Relaxed structures: Si0.5Ge0.5/Si0.8125Ge0.1875 on Si(001)

Each layer is strained to the substrate's lattice, and an alloy is one quasirandom cell.

A superlattice of the two layers (Ge31Si65), relaxed in r2SCAN:
96
Lattice="7.682 0 0 0 7.682 0 0 0 33.3081" pbc="T T T"
Si 0.011 3.844 0.719
Si 3.829 3.845 0.695
Ge -0.001 7.678 0.734
Ge 3.841 7.678 0.708
Si 5.751 0.022 2.125
Si 5.752 3.819 2.054
Si 1.929 3.867 2.076
Si 1.93 7.655 2.126
Ge 1.946 1.934 3.477
Si 5.735 1.94 3.463
Si 1.947 5.747 3.476
Ge 5.736 5.743 3.473
Si 3.871 1.951 4.875
Ge 7.647 1.952 4.884
Ge 0.031 5.73 4.887
Si 3.814 5.731 4.878
Ge 3.843 0.001 6.251
Ge 7.68 0.001 6.314
Si 3.842 3.84 6.253
Si 7.681 3.84 6.311
Ge 1.939 0.032 7.744
Ge 1.936 3.81 7.683
Ge 5.746 3.871 7.684
Ge 5.743 7.651 7.746
Si 1.952 1.941 9.147
Ge 5.732 1.938 9.146
Ge 1.95 5.743 9.146
Si 5.73 5.742 9.147
Ge 0.031 1.954 10.548
Si 3.815 1.953 10.546
Si 3.868 5.729 10.547
Ge 7.65 5.729 10.55
Ge 3.84 0.001 11.921
Si 3.844 3.84 11.934
Ge 0.001 0.001 11.983
Si 7.679 3.84 11.989
Si 5.743 0.031 13.349
Si 5.746 3.812 13.324
Si 1.936 3.869 13.308
Si 1.94 7.654 13.354
Ge 1.953 1.934 14.707
Si 5.73 1.923 14.721
Si 1.953 5.748 14.707
Ge 5.73 5.761 14.709
Si 3.862 1.926 16.13
Ge 7.66 1.925 16.122
Ge 0.032 5.758 16.114
Si 3.813 5.757 16.122
Si 3.859 3.845 17.485
Si 7.664 3.845 17.523
Si 0.031 7.679 17.514
Si 3.811 7.68 17.474
Si 1.931 0.005 18.889
Ge 1.929 3.836 18.895
Si 5.752 3.869 18.868
Ge 5.753 7.652 18.858
Si 1.929 1.896 20.284
Ge 5.754 1.943 20.272
Si 5.754 5.739 20.27
Si 1.928 5.786 20.273
Si 0.022 1.919 21.646
Si 3.845 5.762 21.638
Si 7.679 5.762 21.616
Si 3.82 1.919 21.668
Si 0.003 3.849 22.987
Si 3.839 3.849 23.01
Si 3.846 7.674 23.011
Si 7.678 7.674 22.988
Si 1.912 3.869 24.348
Si 1.912 7.654 24.347
Si 5.772 3.842 24.366
Si 5.772 7.681 24.365
Ge 1.894 1.923 25.724
Si 5.787 1.916 25.725
Si 1.895 5.759 25.723
Si 5.787 5.766 25.724
Ge 3.868 1.919 27.138
Si 7.657 1.919 27.133
Si 0.002 5.764 27.105
Ge 3.838 5.764 27.108
Si 7.658 3.85 28.471
Si 3.864 3.851 28.518
Si 0.022 7.675 28.481
Si 3.817 7.673 28.528
Ge 1.909 3.843 29.877
Si 5.773 3.87 29.865
Si 1.908 7.679 29.89
Ge 5.771 7.652 29.879
Si 1.911 1.903 31.267
Ge 5.77 1.954 31.28
Si 5.77 5.73 31.279
Si 1.911 5.778 31.276
Si 3.809 1.942 32.637
Si 3.842 5.739 32.618
Si 7.68 5.739 32.643
Si 0.031 1.942 32.661
